Relaxed crystal structures

YMgZrN3 (C2/m), relaxed in r2SCAN:
{"group": "C2/m", "cell": {"a": 5.737, "b": 9.865, "c": 5.723, "beta": 110.53}, "sites": [["Zr", "4g", 0, 0.1688, 0], ["Y", "2b", 0, 0.5, 0], ["Y", "2c", 0, 0, 0.5], ["Mg", "4h", 0, 0.3309, 0.5], ["N", "4i", 0.236, 0, 0.2392], ["N", "8j", 0.2566, 0.3253, 0.2354]]}

MgSc2ON2 (P21/m), relaxed in r2SCAN:
{"group": "P2_1/m", "cell": {"a": 5.428, "b": 3.146, "c": 7.677, "beta": 89.87}, "sites": [["Mg", "2e", 0.9184, 0.25, 0.8293], ["O", "2e", 0.7519, 0.75, 1.0008], ["Sc", "2e", 0.5904, 0.25, 0.1747], ["N", "2e", 0.4239, 0.75, 0.3261], ["Sc", "2e", 0.2449, 0.25, 0.4972], ["N", "2e", 0.0896, 0.75, 0.6665]]}

YMgZrN3 (Cmcm), relaxed in r2SCAN:
{"group": "Cmcm", "cell": {"a": 3.254, "b": 10.957, "c": 9.382}, "sites": [["Zr", "4a", 0, 0, 0], ["Y", "4c", 0, 0.7733, 0.25], ["Mg", "4c", 0, 0.5106, 0.25], ["N", "8f", 0, 0.3887, 0.0905], ["N", "4c", 0, 0.113, 0.25]]}

YBeZrN3 (Cmcm), no spin, relaxed in r2SCAN:
{"group": "Cmcm", "cell": {"a": 3.19, "b": 10.374, "c": 8.463}, "sites": [["Zr", "4a", 0, 0, 0], ["Y", "4c", 0, 0.7484, 0.25], ["Be", "4c", 0, 0.4729, 0.25], ["N", "8f", 0, 0.3745, 0.0895], ["N", "4c", 0, 0.073, 0.25]]}

Mg2Sc3ZrON5 (Pm), relaxed in r2SCAN:
{"group": "Pm", "cell": {"a": 5.464, "b": 3.175, "c": 7.745, "beta": 89.85}, "sites": [["Mg", "1a", 0.917, 0, 0.831], ["O", "1b", 0.7508, 0.5, -0.0002], ["Sc", "1a", 0.5868, 0, 0.1728], ["N", "1b", 0.4279, 0.5, 0.3301], ["Sc", "1a", 0.2447, 0, 0.4897], ["N", "1b", 0.0922, 0.5, 0.6628], ["Mg", "1b", 0.0853, 0.5, 0.1664], ["N", "1a", 0.258, 0, 0.9949], ["Zr", "1b", 0.3983, 0.5, 0.8295], ["N", "1a", 0.5807, 0, 0.672], ["Sc", "1b", 0.7562, 0.5, 0.4979], ["N", "1a", 0.9129, 0, 0.3346]]}

MgScZrN3 (P3m1), relaxed in r2SCAN:
{"group": "P3m1", "cell": {"a": 3.209, "c": 7.739}, "sites": [["Mg", "1a", 0, 0, 0], ["N", "1b", "1/3", "2/3", 0.163], ["Sc", "1c", "2/3", "1/3", 0.3062], ["N", "1a", 0, 0, 0.4977], ["Zr", "1b", "1/3", "2/3", 0.6631], ["N", "1c", "2/3", "1/3", 0.8137]]}

MgScZrN3 (R3m), relaxed in r2SCAN:
{"group": "R3m", "cell": {"a": 3.249, "c": 24.121}, "sites": [["Mg", "3a", 0, 0, 0], ["N", "3a", 0, 0, 0.377], ["Sc", "3a", 0, 0, 0.7617], ["N", "3a", 0, 0, 0.1502], ["Zr", "3a", 0, 0, 0.5418], ["N", "3a", 0, 0, 0.916]]}

MgScZrN3 (Imm2), relaxed in r2SCAN:
{"group": "Imm2", "cell": {"a": 3.204, "b": 4.465, "c": 9.576}, "sites": [["Mg", "2a", 0, 0, 0], ["Sc", "2a", 0, 0, 0.3358], ["Zr", "2a", 0, 0, 0.6666], ["N", "2b", 0, 0.5, 0.0042], ["N", "2b", 0, 0.5, 0.3261], ["N", "2b", 0, 0.5, 0.6752]]}

MgScZrN3 (Cmcm), relaxed in r2SCAN:
{"group": "Cmcm", "cell": {"a": 4.466, "b": 13.703, "c": 4.478}, "sites": [["Zr", "4c", 0, 0.0838, 0.25], ["N", "4c", 0, 0.243, 0.25], ["Mg", "4c", 0, 0.418, 0.25], ["N", "4c", 0, 0.5883, 0.25], ["Sc", "4c", 0, 0.7472, 0.25], ["N", "4c", 0, 0.9199, 0.25]]}
